Relaxed structures: In0.3125Ga0.6875As0.25Sb0.75/In0.25Al0.75As0.1875Sb0.8125 on GaSb(001)

Each layer is strained to the substrate's lattice, and an alloy is one quasirandom cell.

A superlattice of the two layers (Al17As10Ga15In16Sb38), relaxed in r2SCAN:
96
Lattice="8.6394 0 0 0 8.6394 0 0 0 37.0592" pbc="T T T"
Ga 8.636 4.378 0.671
Ga 4.327 4.378 0.757
In 8.611 8.595 0.849
Ga 4.345 8.573 0.853
Sb 2.138 4.35 2.18
As 2.268 8.612 2.191
Sb 6.503 4.44 2.269
As 6.372 8.522 2.301
In 2.209 2.065 3.747
In 6.445 2.055 3.784
In 2.175 6.579 3.82
Ga 6.452 6.602 3.844
Sb 0.028 2.008 5.434
Sb 8.564 6.627 5.436
Sb 4.306 2.133 5.545
Sb 4.383 6.517 5.488
Ga 4.329 4.338 6.961
In 8.625 4.304 6.968
Ga 0.098 0.013 7.116
Ga 4.244 8.63 7.073
As 2.192 0.008 8.51
Sb 6.469 0.016 8.518
Sb 2.268 4.313 8.562
Sb 6.366 4.294 8.589
Ga 2.197 6.596 9.921
Ga 2.276 2.046 10.008
Ga 6.451 6.504 10.006
Ga 6.341 2.12 10.083
Sb 8.631 2.181 11.418
Sb 0.021 6.455 11.415
As 4.31 2.066 11.511
Sb 4.303 6.533 11.503
Ga 4.318 4.206 12.798
Ga 8.632 4.317 12.918
Ga 4.322 0.065 13.047
In 8.614 8.638 13.138
Sb 2.198 4.282 14.326
Sb 6.428 4.367 14.4
As 2.277 0.039 14.454
As 6.344 8.585 14.527
In 2.229 6.534 15.942
Ga 6.383 6.56 15.94
In 2.214 2.109 16.043
In 6.422 2.083 16.058
Sb 8.542 6.445 17.46
Sb 0.009 2.191 17.7
Sb 4.392 6.504 17.675
Sb 4.304 2.123 17.857
Al 8.603 4.391 19.132
Al 4.346 4.368 19.235
In 0.076 8.555 19.27
Al 4.225 8.575 19.335
Sb 2.127 4.443 20.679
Sb 6.506 4.404 20.772
As 2.234 8.52 20.794
Sb 6.407 8.559 20.819
In 2.152 2.103 22.246
Al 2.171 6.56 22.285
In 6.505 2.157 22.435
Al 6.486 6.488 22.401
Sb 0.036 6.517 23.887
Sb 4.299 6.498 23.881
Sb 4.266 2.129 24.048
Sb 0.07 2.126 24.111
Al 4.318 4.358 25.43
Al 0.004 4.391 25.484
Al 4.225 8.584 25.535
Al 0.106 8.561 25.589
Sb 2.192 4.443 26.952
Sb 6.446 4.355 27.021
As 2.189 8.506 26.954
Sb 6.462 8.608 27.014
In 2.181 2.073 28.413
Al 6.453 2.148 28.526
Al 2.276 6.577 28.501
Al 6.348 6.5 28.612
Sb 0.032 6.44 29.927
As 4.271 6.536 30.007
Sb 4.361 2.124 30.136
Sb 8.592 2.205 30.066
Al 4.291 4.475 31.417
Al 0.024 4.375 31.554
Al 4.231 8.499 31.568
In 0.089 8.588 31.678
Sb 2.208 4.414 33.047
Sb 6.434 4.459 32.99
As 2.297 8.538 33.121
Sb 6.363 8.527 33.129
In 2.251 2.084 34.63
In 6.419 2.207 34.63
Al 2.216 6.571 34.604
Al 6.45 6.458 34.715
Sb 0.036 6.454 36.122
Sb 8.638 2.206 36.272
Sb 4.307 6.498 36.258
Sb 4.35 2.138 36.457
